Relaxed structures from a DFT study of gaseous Ti(OEt); name: ethoxotitanium

They can include metastable forms and fragments. An ion may have rearranged or come apart. Learned potentials proposed many of the starting structures.

The neutral form of Ti(OEt) (2 C, 5 H, 1 O and 1 Ti atoms, quartet), relaxed in ωB97X-D3(BJ):
9
pbc="F F F"
Ti 2.631 -1.584 -0.159
C -0.996 -0.128 -0.202
C 0.287 0.56 0.243
O 1.384 -0.297 0.166
H -1.195 -1.001 0.426
H -1.848 0.554 -0.13
H -0.907 -0.464 -1.239
H 0.469 1.445 -0.382
H 0.176 0.915 1.277

The cation of Ti(OEt) (2 C, 5 H, 1 O and 1 Ti atoms, charge +1, triplet), relaxed in ωB97X-D3(BJ):
9
pbc="F F F"
Ti 1.301 -2.751 -0.152
C -0.572 0.665 -0.562
C 0.207 0.111 0.61
O 0.721 -1.198 0.293
H -1.424 0.027 -0.803
H -0.952 1.656 -0.303
H 0.065 0.765 -1.443
H -0.416 -0.007 1.499
H 1.07 0.732 0.861

The anion of Ti(OEt) (2 C, 5 H, 1 O and 1 Ti atoms, charge -1, triplet), relaxed in ωB97X-D3(BJ):
9
pbc="F F F"
Ti 2.623 -1.446 -0.604
C -0.995 -0.194 0.2
C 0.298 0.58 -0.062
O 1.424 -0.188 0.18
H -1.01 -0.556 1.232
H -1.876 0.438 0.033
H -1.052 -1.062 -0.462
H 0.28 0.952 -1.101
H 0.309 1.475 0.584
